Relaxed surfaces of Nb33B6N14 (P321)

Miller indices refer to the conventional cell with roughly a = 5.3 Å, c = 28.2 Å. A slab's termination, or an adsorbate's site, needn't be the most stable one. Unless it was free, the lattice is the bulk crystal's, which may come from another functional.

A (0001) slab (6 B, 14 N and 33 Nb atoms), relaxed in r2SCAN with the first 32 atoms held:
53
Lattice="5.3272 0 0 -2.6636 4.6135 0 0 0 41.4875" pbc="T T F"
N 2.664 1.538 12.274
Nb -0.885 1.538 13.504
Nb 1.774 3.078 13.504
Nb -0.889 4.611 13.504
N 0 0 14.753
N 0 3.076 14.752
Nb 0.885 1.543 15.997
Nb -1.77 3.075 15.997
Nb 0.884 4.608 15.997
N 2.664 1.538 17.208
Nb 1.809 0 18.459
Nb -0.905 1.567 18.459
Nb 1.759 3.047 18.459
N 0 3.076 19.709
Nb 3.548 0.005 20.92
Nb 0.894 1.538 20.92
Nb 3.549 3.07 20.92
N 0 0 22.164
N 2.664 1.538 22.165
Nb 1.775 0.002 23.413
Nb 4.438 1.536 23.413
Nb 1.778 3.076 23.413
N 0 3.076 24.643
Nb 3.553 0.002 25.872
Nb 0.889 1.536 25.872
Nb 3.549 3.076 25.872
N 0 0 27.118
N 2.664 1.538 27.112
Nb 1.772 0.01 28.369
Nb 4.433 1.53 28.369
Nb 1.786 3.074 28.369
N 0 3.076 29.527
N 2.664 1.538 7.624
Nb 1.792 0.028 8.579
Nb 4.407 1.538 8.579
Nb 1.792 3.048 8.579
N 0 0 9.816
N 0 3.076 9.817
Nb 3.547 0.008 11.031
Nb 0.897 1.538 11.031
Nb 3.547 3.068 11.031
Nb 0.869 1.57 30.858
Nb -1.739 3.076 30.858
Nb 0.869 4.581 30.858
B 0 0 32.445
B 2.664 1.538 32.444
B -0.882 1.549 32.486
B 0 3.076 32.532
B 1.763 3.076 32.486
B -0.882 4.603 32.486
Nb 3.559 0.013 34.012
Nb 0.896 1.525 34.012
Nb 3.536 3.075 34.012

A (10-10) slab (18 B, 42 N and 99 Nb atoms), relaxed in r2SCAN with the first 53 atoms held:
159
Lattice="5.3272 0 0 0 28.0355 0 0 0 27.1342" pbc="T T F"
Nb 4.473 0 12.045
Nb 0.884 2.461 12.04
N 2.664 3.705 12.045
Nb 4.438 4.954 12.043
Nb 0.889 7.414 12.043
N 2.664 8.659 12.045
Nb 4.436 9.911 12.035
B 2.664 14.018 12.045
B 4.45 14.018 12.045
Nb 0.875 15.639 12.004
N 2.664 19.376 12.045
Nb 0.889 20.622 12.047
Nb 4.438 23.081 12.047
N 2.664 24.33 12.045
Nb 0.875 12.397 12.087
Nb 4.436 18.125 12.055
Nb 0.884 25.574 12.05
Nb 1.759 0 13.612
N 0 1.25 13.583
Nb 3.549 2.461 13.589
Nb 1.778 4.954 13.583
N 0 6.184 13.583
Nb 3.549 7.414 13.583
Nb 1.786 9.911 13.585
N 0 11.069 13.583
Nb 3.594 12.397 13.573
B 1.771 14.018 13.592
B 0 14.106 13.583
Nb 3.522 15.639 13.615
Nb 1.769 18.125 13.575
N 0 19.382 13.583
Nb 3.553 20.622 13.581
Nb 1.774 23.081 13.581
N 0 24.329 13.583
Nb 3.558 25.574 13.583
Nb 4.423 0 15.092
Nb 0.894 2.461 15.12
N 2.664 3.707 15.121
Nb 4.438 4.954 15.123
Nb 0.889 7.414 15.123
N 2.664 8.654 15.121
Nb 4.433 9.911 15.129
Nb 0.858 12.397 15.089
B 2.664 13.93 15.121
B 4.434 14.018 15.112
Nb 0.93 15.639 15.131
N 2.664 16.967 15.121
Nb 4.449 18.125 15.119
Nb 0.885 20.622 15.121
N 2.664 21.851 15.121
Nb 4.442 23.081 15.121
Nb 0.885 25.574 15.115
N 2.664 26.785 15.121
B 1.794 14.02 7.42
B 5.321 14.049 7.402
N 0.001 3.688 7.501
N 5.322 8.635 7.486
Nb 3.561 12.522 7.508
Nb 3.539 15.617 7.485
N 5.308 19.384 7.458
N 0.022 24.354 7.477
Nb 3.644 2.592 7.598
Nb 1.703 4.753 7.623
Nb 3.627 7.583 7.603
Nb 1.69 9.714 7.589
Nb 1.581 18.154 7.606
Nb 3.726 20.645 7.624
Nb 1.609 23.095 7.619
Nb 3.744 25.616 7.63
Nb 1.655 27.887 7.672
N 2.677 1.219 8.896
N 2.664 6.176 8.903
Nb 4.423 9.907 8.932
N 2.645 11.098 8.868
Nb 0.914 12.435 8.885
Nb 0.86 15.653 8.914
Nb 4.38 18.072 8.91
N 2.661 19.39 8.906
Nb 0.911 20.664 8.94
Nb 4.419 23.044 8.942
N 2.676 24.329 8.919
Nb 0.899 2.453 8.975
Nb 4.431 4.946 8.958
Nb 0.897 7.412 8.96
B 4.423 14.039 8.961
B 2.647 14.12 8.971
Nb 0.945 25.624 8.963
Nb 4.416 27.986 8.989
Nb 1.815 -0.001 10.52
Nb 3.54 2.461 10.482
N -0.001 3.701 10.526
Nb 1.793 4.953 10.499
Nb 3.535 7.418 10.494
N 0.004 8.662 10.519
Nb 1.776 9.917 10.485
Nb 3.503 12.403 10.457
B 5.321 13.94 10.493
B 1.76 14.025 10.486
Nb 3.579 15.634 10.513
N 5.314 16.976 10.491
Nb 1.769 18.142 10.49
Nb 3.551 20.607 10.507
N 5.326 21.853 10.511
Nb 1.782 23.09 10.508
Nb 3.565 25.558 10.514
N 0.013 26.793 10.526
N 5.324 3.713 16.637
N 0.006 8.667 16.643
Nb 1.772 18.156 16.645
N 5.318 19.365 16.646
Nb 3.555 20.588 16.644
Nb 1.762 23.097 16.646
N 5.327 24.328 16.624
Nb 3.544 25.543 16.633
Nb 1.808 0.011 16.66
Nb 3.528 2.482 16.661
Nb 1.782 4.961 16.666
Nb 3.542 7.425 16.671
Nb 1.787 9.91 16.673
Nb 3.533 12.388 16.708
B 0.013 14.003 16.664
B 1.801 14.018 16.674
Nb 3.559 15.64 16.653
Nb 4.365 0.04 18.216
N 2.638 1.285 18.245
Nb 0.886 2.484 18.211
Nb 4.418 4.962 18.202
Nb 0.905 7.421 18.207
Nb 4.431 9.895 18.232
Nb 0.937 12.395 18.242
B 4.462 13.996 18.212
B 2.692 14.099 18.205
Nb 4.412 18.117 18.212
Nb 0.918 20.604 18.208
Nb 4.402 23.094 18.206
N 2.653 24.332 18.236
Nb 0.904 25.57 18.186
N 2.661 6.189 18.257
N 2.669 11.083 18.294
Nb 0.908 15.597 18.305
N 2.675 19.373 18.252
Nb 1.674 17.98 19.54
Nb 1.708 22.918 19.55
Nb 3.615 25.764 19.514
Nb 1.643 27.916 19.529
Nb 3.62 2.649 19.558
Nb 1.685 4.79 19.555
Nb 3.63 7.592 19.567
Nb 1.695 9.713 19.585
Nb 3.618 20.804 19.55
N 5.319 26.801 19.648
N 5.313 3.73 19.68
N 0.004 8.634 19.694
Nb 3.572 12.503 19.68
B 1.827 13.98 19.741
Nb 3.72 15.621 19.666
N 5.302 16.978 19.721
N 0.002 21.86 19.663
B 0.063 13.897 19.769
